Relaxed structures from a DFT study of O at the coincidence interface of Cu(111) with Ta-terminated rock-salt TaN(111)

They can include metastable forms and reference structures, such as a clean host or a free molecule. Learned potentials proposed many of the starting structures, and made any amorphous part.

A periodic cell (Cu91N27OTa36), relaxed in r2SCAN with the first 31 atoms held:
155
Lattice="8.849 2.1896 0 -6.3207 6.5687 0 -0.1344 -0.0832 24.7872" pbc="T T T"
N 7.215 2.768 20.003
N 2.068 4.055 20.027
N 5.17 4.877 20.002
N -0.067 6.263 20.035
N 3.069 7.155 19.972
N 1.239 1.227 20.11
N 4.241 1.917 20.127
N -2.952 5.534 20.111
N -0.879 3.367 20.163
Ta 1.726 5.855 21.244
Ta 2.958 0.715 21.276
Ta 5.993 1.456 21.348
Ta 3.802 3.659 21.331
Ta 0.859 2.966 21.392
Ta -4.254 4.325 21.374
Ta -1.238 5.134 21.383
Ta -6.3 6.526 21.372
Ta -2.135 2.138 21.494
Cu 2.815 2.217 23.488
Cu 1.881 4.418 23.471
Cu -4.516 6.466 23.514
Cu 0.386 6.465 23.469
Cu 2.893 6.743 23.49
Cu -1.986 6.762 23.5
Cu 0.352 1.827 23.629
Cu 7.64 2.165 23.6
Cu 5.226 2.514 23.591
Cu -0.539 4.129 23.614
Cu -2.955 4.54 23.603
Cu 4.375 4.782 23.573
Cu -2.065 2.259 23.967
Cu 3.111 3.769 0.805
Cu -0.731 5.89 0.8
Cu 1.798 5.938 0.791
Cu 3.027 8.165 0.816
Cu 1.827 1.529 0.89
Cu 4.291 1.568 0.863
Cu 0.621 3.673 0.908
Cu -3.232 5.971 0.888
Cu 4.345 6.041 0.876
Cu 0.431 8.095 0.867
Cu -0.722 1.506 1.032
Cu -1.954 3.788 1.037
Cu 5.551 3.777 0.997
Cu -4.566 5.221 2.939
Cu 0.502 5.191 2.895
Cu 3.022 5.199 2.884
Cu -0.784 7.362 2.924
Cu 1.756 7.386 2.88
Cu 0.526 0.805 2.996
Cu 3.031 0.814 2.982
Cu -0.734 3.001 3.007
Cu 1.793 2.993 2.965
Cu 4.27 2.991 2.958
Cu 6.807 2.982 2.983
Cu -2.027 5.221 2.988
Cu 5.541 5.213 2.984
Cu 5.507 2.236 4.997
Cu 8.053 2.244 5.006
Cu -2.061 2.251 5.005
Cu 4.236 4.446 4.983
Cu -3.335 4.462 5.009
Cu -0.784 4.454 5.014
Cu 1.728 4.452 4.987
Cu -2.066 6.638 5.049
Cu 0.466 6.631 4.962
Cu 2.978 6.644 4.961
Cu 2.993 2.248 5.06
Cu 0.483 2.255 5.056
Cu -4.59 6.638 5.064
Cu -2.087 3.706 7.02
Cu 5.467 3.686 7.003
Cu 4.187 5.906 7.006
Cu 0.427 8.048 7.031
Cu -0.825 1.49 7.06
Cu 4.225 1.497 7.127
Cu 0.45 3.714 7.093
Cu 2.937 3.704 7.078
Cu -3.367 5.893 7.115
Cu -0.807 5.897 7.067
Cu 1.681 5.9 7.051
Cu 2.945 8.073 7.096
Cu 1.696 1.508 7.169
Cu 6.674 2.876 9.009
Cu 5.428 5.171 8.956
Cu -0.841 2.927 9.056
Cu 4.143 2.977 9.111
Cu -4.673 5.142 9.143
Cu -2.04 5.16 9.07
Cu 2.863 5.188 9.095
Cu 0.378 0.702 9.219
Cu 1.621 2.951 9.25
Cu 0.411 5.145 9.206
Cu -0.853 7.319 9.203
Cu 1.633 7.318 9.193
Cu 2.948 0.77 9.253
Cu 6.629 4.314 10.84
Cu -3.235 4.452 10.975
Cu 4.107 4.557 10.989
Cu 5.19 2.248 11.216
Cu -0.795 4.183 11.235
Cu 0.247 1.989 11.313
Cu 7.655 2.167 11.306
Cu -2.065 6.534 11.347
Cu -4.558 6.559 11.332
Cu 2.907 6.764 11.338
Cu 2.775 2.288 11.362
Cu 1.686 4.471 11.37
Cu 0.346 6.514 11.389
O 5.204 4.967 12.679
Ta -1.736 2.331 13.349
Ta -4.041 4.673 13.421
Ta 0.218 0.158 13.492
Ta 3.875 3.631 13.505
Ta 3.122 0.864 13.567
Ta 6.033 1.528 13.556
Ta 1.054 3.053 13.55
Ta -1.08 5.258 13.559
Ta 1.845 5.949 13.66
N 5.71 3.349 14.647
N 3.663 5.494 14.654
N -0.29 1.809 14.828
N -2.371 3.973 14.753
N 1.497 7.793 14.773
N -4.491 6.194 14.865
N 2.635 2.483 14.977
N 0.479 4.62 14.953
N -1.602 6.888 14.957
Ta 0.227 6.483 15.993
Ta 2.332 4.355 16.052
Ta 5.181 4.939 16.094
Ta 3.076 7.052 16.148
Ta 1.282 1.225 16.205
Ta 4.487 2.167 16.153
Ta 7.206 2.804 16.168
Ta -0.849 3.379 16.238
Ta -2.925 5.535 16.223
N 3.124 0.857 17.208
N 1.044 3.06 17.291
N -1.081 5.27 17.277
N 3.79 3.755 17.497
N 1.719 5.872 17.527
N -6.333 6.519 17.549
N -0.282 7.956 17.486
N -4.212 4.338 17.62
N -2.132 2.171 17.656
Ta -0.277 1.823 18.696
Ta 2.548 2.337 18.719
Ta 5.431 3.077 18.723
Ta -2.366 4.001 18.712
Ta 0.359 4.532 18.718
Ta -4.471 6.231 18.669
Ta -1.749 6.793 18.712
Ta 3.378 5.335 18.893
Ta 1.262 7.53 18.903

A periodic cell (Cu90N27OTa36), relaxed in r2SCAN with the first 31 atoms held:
154
Lattice="8.849 2.1896 0 -6.3207 6.5687 0 -0.1344 -0.0832 24.7872" pbc="T T T"
N 7.215 2.768 20.003
N 2.068 4.055 20.027
N 5.17 4.877 20.002
N -0.067 6.263 20.035
N 3.069 7.155 19.972
N 1.239 1.227 20.11
N 4.241 1.917 20.127
N -2.952 5.534 20.111
N -0.879 3.367 20.163
Ta 1.726 5.855 21.244
Ta 2.958 0.715 21.276
Ta 5.993 1.456 21.348
Ta 3.802 3.659 21.331
Ta 0.859 2.966 21.392
Ta -4.254 4.325 21.374
Ta -1.238 5.134 21.383
Ta -6.3 6.526 21.372
Ta -2.135 2.138 21.494
Cu 2.815 2.217 23.488
Cu 1.881 4.418 23.471
Cu -4.516 6.466 23.514
Cu 0.386 6.465 23.469
Cu 2.893 6.743 23.49
Cu -1.986 6.762 23.5
Cu 0.352 1.827 23.629
Cu 7.64 2.165 23.6
Cu 5.226 2.514 23.591
Cu -0.539 4.129 23.614
Cu -2.955 4.54 23.603
Cu 4.375 4.782 23.573
Cu -2.065 2.259 23.967
Cu 3.175 3.78 0.807
Cu -0.672 5.909 0.817
Cu 1.86 5.95 0.799
Cu -5.766 5.986 0.82
Cu 1.885 1.541 0.888
Cu 4.357 1.58 0.883
Cu 0.682 3.691 0.901
Cu -3.173 5.988 0.891
Cu 4.411 6.054 0.881
Cu 0.499 8.107 0.896
Cu -0.667 1.525 1.033
Cu -1.889 3.804 1.037
Cu 5.612 3.784 1.019
Cu 0.607 5.212 2.906
Cu 3.13 5.218 2.898
Cu 1.865 7.4 2.904
Cu 0.627 0.825 2.991
Cu 3.133 0.836 2.995
Cu -0.635 3.026 3.009
Cu 1.896 3.017 2.96
Cu 4.375 3.011 2.988
Cu 6.911 3.003 3.006
Cu -4.462 5.239 2.956
Cu -1.927 5.244 2.999
Cu 5.646 5.237 3.004
Cu -0.68 7.384 2.958
Cu -1.921 2.285 5.027
Cu 0.624 2.284 5.043
Cu 5.654 2.268 5.037
Cu 8.2 2.268 5.02
Cu -3.195 4.492 5.041
Cu -0.646 4.487 5.024
Cu 1.877 4.479 4.998
Cu 4.381 4.477 5.018
Cu 0.613 6.652 4.992
Cu 3.127 6.663 4.997
Cu 3.135 2.279 5.076
Cu -4.448 6.666 5.075
Cu -1.923 6.669 5.074
Cu 5.642 3.736 7.045
Cu -0.643 1.529 7.052
Cu 3.119 3.738 7.11
Cu -1.911 3.755 7.054
Cu 0.63 3.755 7.074
Cu -5.71 5.901 7.121
Cu -3.184 5.932 7.148
Cu -0.633 5.938 7.105
Cu 1.877 5.921 7.096
Cu 4.376 5.934 7.069
Cu 0.617 8.076 7.057
Cu 1.868 1.548 7.165
Cu 4.408 1.544 7.158
Cu 6.891 2.946 8.999
Cu -0.613 2.987 9.039
Cu 5.654 5.226 9.037
Cu 0.583 0.707 9.188
Cu 3.139 0.825 9.239
Cu 1.827 3 9.248
Cu 4.342 3.052 9.179
Cu -4.406 5.138 9.23
Cu -1.823 5.23 9.153
Cu 0.652 5.192 9.211
Cu 3.135 5.203 9.192
Cu 1.879 7.325 9.225
Cu -0.635 7.41 9.251
Cu -1.922 2.21 10.854
Cu 7.779 2.159 11.206
Cu -2.751 4.479 11.214
Cu 0.489 1.899 11.28
Cu 5.397 2.491 11.292
Cu -0.355 4.162 11.258
Cu 4.519 4.813 11.256
Cu -4.377 6.496 11.269
Cu 2.972 2.315 11.361
Cu 2.045 4.524 11.357
Cu 0.456 6.498 11.368
Cu -1.916 6.762 11.357
O 3.056 7.155 12.694
Ta -1.904 2.395 13.319
Ta 0.264 0.29 13.429
Ta -3.962 4.593 13.4
Ta 1.043 3.096 13.533
Ta 3.917 3.73 13.536
Ta -1.114 5.27 13.524
Ta 3.102 0.872 13.561
Ta 6.025 1.505 13.566
Ta 1.778 5.904 13.66
N 5.742 3.383 14.623
N 3.673 5.527 14.696
N 1.499 7.82 14.697
N -0.31 1.842 14.798
N -2.393 3.989 14.793
N -4.508 6.183 14.852
N 2.62 2.498 14.959
N 0.416 4.631 14.967
N -1.618 6.882 14.956
Ta 2.291 4.351 16.025
Ta 0.219 6.507 16.03
Ta 4.482 2.185 16.094
Ta 7.237 2.774 16.136
Ta 5.189 4.923 16.13
Ta 3.004 7.085 16.112
Ta 1.271 1.214 16.24
Ta -0.863 3.375 16.2
Ta -2.935 5.588 16.244
N 3.144 0.903 17.213
N 1.024 3.068 17.286
N -1.089 5.263 17.28
N 3.776 3.741 17.471
N 1.717 5.863 17.532
N -0.326 7.991 17.496
N -2.119 2.15 17.64
N -4.245 4.338 17.575
N -6.345 6.52 17.578
Ta -0.282 1.831 18.703
Ta 2.53 2.349 18.715
Ta 5.418 3.102 18.742
Ta -2.378 4 18.699
Ta 0.349 4.535 18.723
Ta -4.478 6.215 18.659
Ta -1.758 6.779 18.717
Ta 3.381 5.324 18.876
Ta 1.251 7.533 18.889

A periodic cell (Cu90N27OTa36), relaxed in r2SCAN with the first 31 atoms held:
154
Lattice="8.849 2.1896 0 -6.3207 6.5687 0 -0.1344 -0.0832 24.7872" pbc="T T T"
N 7.215 2.768 20.003
N 2.068 4.055 20.027
N 5.17 4.877 20.002
N -0.067 6.263 20.035
N 3.069 7.155 19.972
N 1.239 1.227 20.11
N 4.241 1.917 20.127
N -2.952 5.534 20.111
N -0.879 3.367 20.163
Ta 1.726 5.855 21.244
Ta 2.958 0.715 21.276
Ta 5.993 1.456 21.348
Ta 3.802 3.659 21.331
Ta 0.859 2.966 21.392
Ta -4.254 4.325 21.374
Ta -1.238 5.134 21.383
Ta -6.3 6.526 21.372
Ta -2.135 2.138 21.494
Cu 2.815 2.217 23.488
Cu 1.881 4.418 23.471
Cu -4.516 6.466 23.514
Cu 0.386 6.465 23.469
Cu 2.893 6.743 23.49
Cu -1.986 6.762 23.5
Cu 0.352 1.827 23.629
Cu 7.64 2.165 23.6
Cu 5.226 2.514 23.591
Cu -0.539 4.129 23.614
Cu -2.955 4.54 23.603
Cu 4.375 4.782 23.573
Cu -2.065 2.259 23.967
Cu 3.164 3.791 0.819
Cu -0.679 5.922 0.829
Cu -5.772 5.998 0.831
Cu 1.851 5.962 0.813
Cu 1.875 1.556 0.901
Cu 4.35 1.592 0.891
Cu 0.669 3.708 0.92
Cu -3.181 5.998 0.9
Cu 4.402 6.061 0.891
Cu 0.494 8.121 0.909
Cu 5.606 3.797 1.033
Cu -0.676 1.54 1.05
Cu -1.901 3.812 1.051
Cu 0.589 5.237 2.934
Cu 3.116 5.235 2.921
Cu 1.853 7.423 2.929
Cu 0.613 0.847 3.016
Cu 3.121 0.857 3.006
Cu -0.652 3.048 3.04
Cu 1.878 3.038 2.984
Cu 4.363 3.035 3.01
Cu 6.898 3.026 3.038
Cu -4.472 5.255 2.973
Cu -1.94 5.262 3.02
Cu 5.632 5.254 3.033
Cu -0.692 7.41 2.981
Cu 1.848 4.508 5.026
Cu 0.595 6.695 5.03
Cu 3.116 6.684 5.024
Cu -1.94 2.313 5.075
Cu 0.6 2.311 5.085
Cu 3.115 2.309 5.093
Cu 5.636 2.306 5.08
Cu 8.185 2.301 5.061
Cu -3.208 4.514 5.082
Cu -0.671 4.516 5.07
Cu 4.365 4.502 5.061
Cu -4.461 6.691 5.09
Cu -1.942 6.699 5.096
Cu -0.671 1.567 7.125
Cu -1.935 3.781 7.13
Cu 0.592 3.786 7.126
Cu 3.08 3.776 7.136
Cu 5.623 3.775 7.124
Cu -5.719 5.93 7.136
Cu -0.656 5.987 7.139
Cu 1.853 5.962 7.122
Cu 4.367 5.957 7.13
Cu 0.596 8.143 7.125
Cu 1.852 1.576 7.178
Cu 4.376 1.581 7.18
Cu -3.202 5.962 7.181
Cu -0.652 3.02 9.146
Cu 6.876 3.038 9.133
Cu 0.575 0.752 9.202
Cu 4.289 3.091 9.193
Cu 0.618 5.239 9.234
Cu 3.101 5.247 9.24
Cu -1.846 5.271 9.2
Cu 5.652 5.263 9.153
Cu 1.842 7.396 9.228
Cu 3.113 0.847 9.27
Cu 1.788 3.025 9.271
Cu -4.429 5.181 9.275
Cu -0.658 7.479 9.27
O -2.111 2.196 11.049
Cu 0.496 1.997 11.279
Cu 7.827 2.207 11.285
Cu 5.393 2.523 11.284
Cu -0.409 4.278 11.29
Cu -2.871 4.589 11.278
Cu 4.437 4.847 11.333
Cu 2.989 2.32 11.366
Cu 1.989 4.498 11.408
Cu -4.421 6.578 11.361
Cu 0.508 6.578 11.409
Cu -1.881 6.79 11.371
Cu 3.021 6.812 11.411
Ta -1.973 2.308 12.934
Ta 0.214 0.152 13.504
Ta 1.005 3.053 13.543
Ta -4.097 4.55 13.515
Ta -1.171 5.246 13.538
Ta 3.097 0.864 13.567
Ta 5.989 1.508 13.57
Ta 3.901 3.687 13.574
Ta 1.801 5.935 13.692
N 5.737 3.379 14.58
N -0.373 1.838 14.689
N -2.394 3.917 14.692
N 3.643 5.466 14.746
N 1.44 7.804 14.722
N -4.489 6.204 14.833
N 2.603 2.468 14.944
N 0.388 4.612 14.895
N -1.636 6.878 14.943
Ta 2.244 4.314 15.972
Ta 0.2 6.468 15.98
Ta 4.46 2.164 16.125
Ta 7.239 2.832 16.102
Ta 5.246 4.92 16.104
Ta 3.053 7.139 16.116
Ta 1.236 1.223 16.181
Ta -0.88 3.352 16.156
Ta -2.93 5.55 16.186
N 3.101 0.862 17.188
N 1.012 3.056 17.273
N -1.101 5.255 17.26
N 3.761 3.782 17.428
N 1.737 5.876 17.477
N -0.285 7.978 17.454
N -0.026 -0.041 17.572
N -4.236 4.335 17.568
N -2.11 2.16 17.66
Ta -0.269 1.827 18.709
Ta 2.554 2.355 18.701
Ta 5.398 3.085 18.707
Ta -2.376 4.016 18.708
Ta 0.348 4.538 18.694
Ta -4.468 6.223 18.664
Ta -1.752 6.8 18.702
Ta 3.384 5.315 18.878
Ta 1.244 7.535 18.893

A slab (Cu91N27Ta36), relaxed in r2SCAN with the first 31 atoms held:
154
Lattice="8.849 2.1896 0 -6.3207 6.5687 0 0 0 35.55" pbc="T T F"
N 3.069 7.155 13.028
N 7.215 2.768 13.059
N 2.068 4.055 13.083
N 5.171 4.877 13.058
N -0.067 6.263 13.091
N 1.239 1.227 13.166
N 4.241 1.916 13.184
N -0.879 3.367 13.219
N -2.952 5.534 13.167
Ta 1.726 5.855 14.301
Ta -3.363 7.284 14.332
Ta 0.859 2.966 14.448
Ta 3.802 3.659 14.387
Ta -1.238 5.134 14.439
Ta 4.595 6.514 14.43
Ta -0.328 8.025 14.405
Ta 2.549 8.715 14.428
Ta 6.714 4.328 14.551
Cu 2.815 2.217 16.544
Cu 1.881 4.418 16.527
Cu 0.386 6.465 16.525
Cu 2.893 6.743 16.546
Cu 5.226 2.514 16.648
Cu 4.375 4.782 16.629
Cu -4.516 6.466 16.57
Cu -1.986 6.762 16.556
Cu 0.352 1.827 16.685
Cu 7.64 2.165 16.657
Cu -0.539 4.129 16.67
Cu -2.955 4.54 16.66
Cu -2.065 2.259 17.023
Ta -1.968 2.311 6.513
Ta 0.165 0.097 6.558
Ta 3.1 0.858 6.595
Ta 5.988 1.537 6.606
Ta 0.991 3.025 6.598
Ta 3.89 3.724 6.608
Ta -4.095 4.52 6.559
Ta -1.139 5.235 6.599
Ta 1.828 5.96 6.769
N -0.328 1.807 7.836
N 5.637 3.298 7.776
N -2.408 3.968 7.843
N 0.342 4.533 7.948
N 3.697 5.448 7.868
N -4.488 6.207 7.854
N 1.389 7.845 7.857
N 2.627 2.466 7.967
N -1.629 6.893 7.968
Ta 2.211 4.317 8.974
Ta 0.205 6.409 8.978
Ta 3.055 7.141 9.146
Ta 1.236 1.204 9.243
Ta 4.444 2.147 9.247
Ta 7.239 2.852 9.245
Ta 5.262 4.909 9.246
Ta -0.883 3.35 9.286
Ta -2.946 5.56 9.252
N 3.084 0.851 10.246
N 1.028 3.056 10.319
N -1.099 5.266 10.317
N 3.734 3.795 10.463
N 1.743 5.875 10.496
N -0.266 7.944 10.476
N 4.607 6.539 10.617
N 2.517 8.711 10.626
N 6.736 4.346 10.798
Ta 5.392 3.071 11.745
Ta -4.461 6.226 11.729
Ta -0.267 1.835 11.767
Ta 2.562 2.367 11.754
Ta -2.371 4.015 11.764
Ta 0.362 4.545 11.761
Ta -1.74 6.814 11.754
Ta 3.385 5.315 11.922
Ta 1.241 7.537 11.934
Cu 1.713 5.864 18.647
Cu 1.738 1.458 18.728
Cu 4.21 1.496 18.719
Cu 3.027 3.696 18.651
Cu -0.818 5.824 18.661
Cu -3.319 5.901 18.73
Cu 4.263 5.964 18.728
Cu 0.355 8.022 18.736
Cu 2.938 8.088 18.666
Cu 0.531 3.607 18.75
Cu -0.814 1.439 18.877
Cu -2.039 3.718 18.884
Cu 5.467 3.7 18.86
Cu 2.974 5.129 20.749
Cu 0.471 0.739 20.832
Cu 2.979 0.751 20.819
Cu 1.735 2.932 20.801
Cu 4.221 2.928 20.826
Cu -4.613 5.147 20.792
Cu 0.448 5.128 20.759
Cu -2.08 5.156 20.841
Cu -0.832 7.304 20.795
Cu 1.711 7.315 20.754
Cu -0.796 2.939 20.861
Cu 6.758 2.92 20.856
Cu 5.493 5.145 20.855
Cu 1.706 4.39 22.845
Cu 0.446 6.578 22.845
Cu 2.971 6.572 22.84
Cu -2.084 2.197 22.899
Cu 0.452 2.194 22.889
Cu 2.968 2.195 22.889
Cu 5.493 2.193 22.885
Cu 8.036 2.188 22.874
Cu -3.351 4.395 22.888
Cu -0.816 4.397 22.882
Cu 4.225 4.387 22.874
Cu -4.607 6.572 22.887
Cu -2.084 6.585 22.893
Cu -0.823 1.459 24.945
Cu -2.087 3.657 24.947
Cu 0.441 3.655 24.935
Cu 2.962 3.656 24.936
Cu 5.491 3.655 24.944
Cu -0.82 5.848 24.937
Cu 1.704 5.844 24.918
Cu 4.23 5.844 24.933
Cu 0.44 8.032 24.933
Cu 2.97 8.026 24.935
Cu 1.704 1.461 24.951
Cu 4.231 1.467 24.953
Cu -3.35 5.844 24.952
Cu 0.437 0.72 27
Cu -0.827 2.913 26.996
Cu 1.698 2.914 26.998
Cu 4.224 2.917 27.001
Cu 6.755 2.914 26.996
Cu -4.62 5.102 26.999
Cu -2.088 5.106 27.001
Cu 0.438 5.105 26.99
Cu 2.962 5.105 26.99
Cu 5.491 5.106 26.997
Cu -3.356 7.293 27.008
Cu -0.826 7.295 26.999
Cu 1.7 7.292 26.99
Cu -2.094 2.181 29.037
Cu 0.435 2.179 29.039
Cu 2.962 2.18 29.044
Cu 5.491 2.182 29.039
Cu 8.019 2.179 29.037
Cu -3.356 4.371 29.04
Cu -0.826 4.37 29.038
Cu 1.699 4.37 29.036
Cu 4.227 4.372 29.038
Cu -4.621 6.558 29.044
Cu -2.091 6.56 29.044
Cu 0.437 6.559 29.036
Cu 2.963 6.559 29.036

A slab (Cu91N27OTa36), relaxed in r2SCAN with the first 31 atoms held:
155
Lattice="8.849 2.1896 0 -6.3207 6.5687 0 0 0 35.55" pbc="T T F"
N 3.069 7.155 13.028
N 7.215 2.768 13.059
N 2.068 4.055 13.083
N 5.17 4.877 13.058
N -0.067 6.263 13.091
N 1.239 1.227 13.166
N 4.241 1.917 13.184
N -0.879 3.367 13.219
N -2.952 5.534 13.167
Ta 1.726 5.855 14.301
Ta -3.363 7.284 14.332
Ta 0.859 2.966 14.448
Ta 3.802 3.659 14.387
Ta -1.238 5.134 14.439
Ta 4.595 6.515 14.43
Ta -0.328 8.025 14.405
Ta 2.549 8.716 14.428
Ta 6.714 4.328 14.551
Cu 2.815 2.217 16.544
Cu 1.881 4.418 16.527
Cu 0.386 6.465 16.525
Cu 2.893 6.743 16.546
Cu 5.226 2.514 16.648
Cu 4.375 4.782 16.629
Cu -4.516 6.466 16.57
Cu -1.986 6.762 16.557
Cu 0.352 1.827 16.685
Cu 7.64 2.165 16.657
Cu -0.539 4.129 16.67
Cu -2.955 4.54 16.66
Cu -2.065 2.259 17.023
O -0.133 1.955 5.305
Ta 0.255 0.257 6.38
Ta -1.817 2.416 6.366
Ta -3.956 4.603 6.484
Ta 3.193 0.908 6.644
Ta 1.049 3.095 6.553
Ta -1.052 5.316 6.642
Ta 6.122 1.653 6.7
Ta 3.993 3.814 6.724
Ta 1.881 6.017 6.747
N 5.834 3.485 7.723
N -2.352 4.003 7.838
N 3.697 5.629 7.776
N -4.495 6.228 7.836
N 1.609 7.869 7.752
N -0.261 1.843 7.864
N 2.546 2.468 7.996
N 0.465 4.606 8.01
N -1.658 6.806 8.029
Ta 4.465 2.155 9.029
Ta 2.338 4.337 9.021
Ta 0.241 6.533 9.034
Ta 7.282 2.783 9.198
Ta 5.208 4.961 9.194
Ta 3.073 7.16 9.204
Ta 1.281 1.204 9.288
Ta -0.834 3.406 9.304
Ta -2.949 5.579 9.269
N 3.166 0.908 10.255
N 1.059 3.082 10.327
N -1.075 5.302 10.321
N 3.833 3.7 10.498
N 1.735 5.863 10.532
N -0.356 8.04 10.511
N 6.72 4.335 10.682
N 4.624 6.524 10.684
N 2.508 8.725 10.678
Ta -4.462 6.224 11.73
Ta -0.276 1.84 11.761
Ta 2.539 2.353 11.765
Ta -2.359 4.006 11.754
Ta 0.362 4.544 11.777
Ta -1.749 6.796 11.771
Ta 5.434 3.108 11.866
Ta 3.372 5.328 11.905
Ta 1.255 7.519 11.915
Cu 1.71 5.862 18.648
Cu 1.735 1.455 18.728
Cu 4.207 1.494 18.719
Cu 3.024 3.694 18.652
Cu -0.821 5.82 18.661
Cu -3.323 5.898 18.731
Cu 4.259 5.961 18.729
Cu 0.352 8.02 18.736
Cu 2.935 8.087 18.669
Cu 0.527 3.605 18.751
Cu -0.817 1.438 18.879
Cu -2.042 3.715 18.886
Cu 5.465 3.698 18.861
Cu 0.467 0.735 20.834
Cu 2.974 0.746 20.819
Cu 1.731 2.928 20.802
Cu 4.217 2.925 20.826
Cu -4.617 5.144 20.794
Cu 0.444 5.124 20.76
Cu 2.969 5.125 20.75
Cu -2.085 5.152 20.843
Cu -0.837 7.3 20.796
Cu 1.706 7.311 20.755
Cu -0.8 2.936 20.863
Cu 6.753 2.916 20.856
Cu 5.488 5.141 20.856
Cu 1.7 4.385 22.847
Cu 0.44 6.573 22.846
Cu 2.965 6.567 22.842
Cu -2.09 2.192 22.9
Cu 0.446 2.189 22.891
Cu 2.962 2.19 22.89
Cu 5.487 2.188 22.886
Cu 8.029 2.183 22.875
Cu -3.357 4.39 22.89
Cu -0.822 4.392 22.884
Cu 4.219 4.382 22.875
Cu -4.613 6.567 22.889
Cu -2.09 6.581 22.894
Cu -0.83 1.454 24.947
Cu 5.485 3.65 24.945
Cu -2.094 3.652 24.948
Cu 0.435 3.65 24.936
Cu 2.955 3.651 24.937
Cu -0.827 5.843 24.939
Cu 1.697 5.839 24.919
Cu 4.223 5.839 24.934
Cu 0.433 8.027 24.934
Cu 2.963 8.021 24.936
Cu 1.698 1.456 24.952
Cu 4.224 1.462 24.954
Cu -3.356 5.84 24.954
Cu 0.43 0.715 27.001
Cu -0.833 2.909 26.997
Cu 1.691 2.909 27
Cu 4.217 2.912 27.002
Cu 6.748 2.91 26.997
Cu -4.627 5.098 27
Cu -2.095 5.101 27.003
Cu 0.432 5.1 26.992
Cu 2.955 5.101 26.991
Cu 5.484 5.101 26.998
Cu -3.363 7.289 27.009
Cu -0.833 7.291 27
Cu 1.693 7.287 26.991
Cu 0.428 2.175 29.041
Cu 2.956 2.177 29.045
Cu 5.485 2.178 29.041
Cu 8.013 2.175 29.038
Cu -3.362 4.367 29.041
Cu -0.833 4.366 29.04
Cu 1.693 4.366 29.037
Cu 4.22 4.368 29.04
Cu 6.749 4.367 29.038
Cu -4.628 6.554 29.046
Cu -2.097 6.556 29.045
Cu 0.43 6.555 29.037
Cu 2.956 6.555 29.037
